Relaxed structures: Al0.1875Ga0.8125N/Al0.125Ga0.875N on Al0.1875Ga0.8125N(0001)

Each layer is strained to the substrate's lattice, and an alloy is one quasirandom cell.

A superlattice of the two layers (Al10Ga38N48), relaxed in r2SCAN:
96
Lattice="6.334 0 0 -3.167 5.4854 0 0 0 30.9239" pbc="T T T"
N 0 3.613 0.606
N 1.584 0.954 0.683
N 4.75 0.954 0.683
N 3.167 3.615 0.66
Al 0 1.832 1.26
Al 3.167 1.828 1.276
Ga -1.579 4.565 1.271
Ga 1.579 4.565 1.271
N 0 1.832 3.151
N 3.167 1.868 3.174
N -1.615 4.548 3.227
N 1.615 4.548 3.227
Ga 1.583 0.919 3.82
Ga 4.751 0.919 3.82
Al 3.167 3.649 3.826
Ga 0 3.65 3.841
N 3.167 3.653 5.727
N 1.583 0.915 5.775
N 4.751 0.915 5.775
N 0 3.653 5.792
Ga 0 1.824 6.427
Ga 3.167 1.832 6.412
Ga -1.591 4.569 6.414
Ga 1.591 4.569 6.414
N 0 1.824 8.379
N 3.167 1.828 8.366
N -1.586 4.573 8.375
N 1.586 4.573 8.375
Ga 1.586 0.916 9.025
Ga 4.748 0.916 9.025
Ga 0 3.656 9.015
Ga 3.167 3.653 9.019
N 1.587 0.953 10.993
N 4.747 0.953 10.993
N 0 3.619 10.971
N 3.167 3.614 10.971
Al 0 1.825 11.576
Al 3.167 1.827 11.595
Ga -1.585 4.57 11.595
Ga 1.585 4.57 11.595
N 0 1.827 13.464
N 3.167 1.866 13.497
N -1.616 4.552 13.55
N 1.616 4.552 13.55
Al 3.167 3.65 14.143
Ga 1.579 0.921 14.15
Ga 4.755 0.921 14.15
Ga 0 3.646 14.155
N 3.167 3.656 16.036
N 1.546 0.936 16.109
N 4.788 0.936 16.109
N 0 3.613 16.107
Al 0 1.831 16.731
Ga 3.167 1.834 16.714
Ga -1.587 4.567 16.719
Ga 1.587 4.567 16.719
N 0 1.87 18.63
N 3.167 1.833 18.66
N -1.552 4.551 18.678
N 1.552 4.551 18.678
Ga 1.578 0.917 19.288
Ga 4.756 0.917 19.288
Al 0 3.652 19.281
Ga 3.167 3.66 19.306
N 1.582 0.916 21.242
N 4.752 0.916 21.242
N 0 3.656 21.183
N 3.167 3.658 21.256
Ga 0 1.837 21.875
Ga 3.167 1.827 21.889
Ga -1.574 4.569 21.877
Ga 1.574 4.569 21.877
N 0 1.833 23.826
N 3.167 1.827 23.846
N -1.578 4.573 23.835
N 1.578 4.573 23.835
Ga 1.578 0.916 24.483
Ga 4.756 0.916 24.483
Ga 0 3.655 24.486
Ga 3.167 3.661 24.474
N 1.545 0.934 26.445
N 4.789 0.934 26.445
N 0 3.618 26.443
N 3.167 3.662 26.427
Al 0 1.832 27.067
Ga 3.167 1.827 27.055
Ga -1.579 4.574 27.071
Ga 1.579 4.574 27.071
N 3.167 1.827 29
N 0 1.87 28.97
N -1.548 4.556 29.031
N 1.548 4.556 29.031
Ga 1.578 0.922 29.643
Ga 4.756 0.922 29.643
Al 0 3.649 29.631
Ga 3.167 3.656 29.639

A superlattice of the two layers (Al7Ga41N48), relaxed in r2SCAN:
96
Lattice="6.334 0 0 -3.167 5.4854 0 0 0 30.9239" pbc="T T T"
N 0 1.833 0.637
N 3.167 1.869 0.659
N -1.615 4.55 0.653
N 1.615 4.55 0.653
Ga 1.584 0.913 1.273
Ga 4.75 0.913 1.273
Ga 0 3.66 1.28
Al 3.167 3.658 1.267
N 1.583 0.914 3.22
N 4.751 0.914 3.22
N 0 3.658 3.228
N 3.167 3.659 3.164
Ga 3.167 1.836 3.846
Ga 0 1.827 3.859
Ga -1.591 4.569 3.853
Ga 1.591 4.569 3.853
N 0 1.826 5.806
N 3.167 1.829 5.794
N -1.586 4.573 5.806
N 1.586 4.573 5.806
Ga 1.586 0.917 6.45
Ga 4.748 0.917 6.45
Ga 0 3.656 6.441
Ga 3.167 3.653 6.444
N 1.587 0.953 8.412
N 4.747 0.953 8.412
N 0 3.618 8.392
N 3.167 3.614 8.387
Al 0 1.825 8.992
Al 3.167 1.828 9.008
Ga -1.586 4.569 9.01
Ga 1.586 4.569 9.01
N 0 1.826 10.878
N 3.167 1.868 10.903
N -1.619 4.55 10.957
N 1.619 4.55 10.957
Ga 1.582 0.919 11.55
Ga 4.752 0.919 11.55
Ga 0 3.648 11.555
Al 3.167 3.649 11.555
N 3.167 3.655 13.449
N 1.581 0.915 13.5
N 4.753 0.915 13.5
N 0 3.653 13.498
Ga 0 1.83 14.149
Ga 3.167 1.834 14.126
Ga -1.588 4.565 14.13
Ga 1.588 4.565 14.13
N 3.167 1.83 16.072
N 0 1.867 16.101
N -1.551 4.549 16.09
N 1.551 4.549 16.09
Ga 1.584 0.911 16.713
Ga 4.75 0.911 16.713
Al 0 3.658 16.706
Ga 3.167 3.658 16.719
N 0 3.659 18.603
N 1.585 0.913 18.662
N 4.749 0.913 18.662
N 3.167 3.657 18.669
Ga 0 1.836 19.286
Ga 3.167 1.827 19.309
Ga -1.575 4.568 19.296
Ga 1.575 4.568 19.296
N 0 1.832 21.236
N 3.167 1.826 21.261
N -1.579 4.572 21.25
N 1.579 4.572 21.25
Ga 1.578 0.916 21.896
Ga 4.756 0.916 21.896
Ga 0 3.653 21.898
Ga 3.167 3.66 21.888
N 0 3.616 23.85
N 3.167 3.661 23.836
N 1.545 0.935 23.856
N 4.789 0.935 23.856
Al 0 1.833 24.477
Ga 3.167 1.828 24.467
Ga -1.579 4.572 24.476
Ga 1.579 4.572 24.476
N 3.167 1.829 26.41
N 0 1.872 26.377
N -1.548 4.554 26.429
N 1.548 4.554 26.429
Ga 1.577 0.918 27.04
Ga 4.757 0.918 27.04
Al 0 3.653 27.032
Ga 3.167 3.661 27.043
N 0 3.657 28.93
N 1.583 0.915 28.99
N 4.751 0.915 28.99
N 3.167 3.659 28.986
Ga 0 1.838 29.617
Ga 3.167 1.832 29.628
Ga -1.578 4.567 29.62
Ga 1.578 4.567 29.62
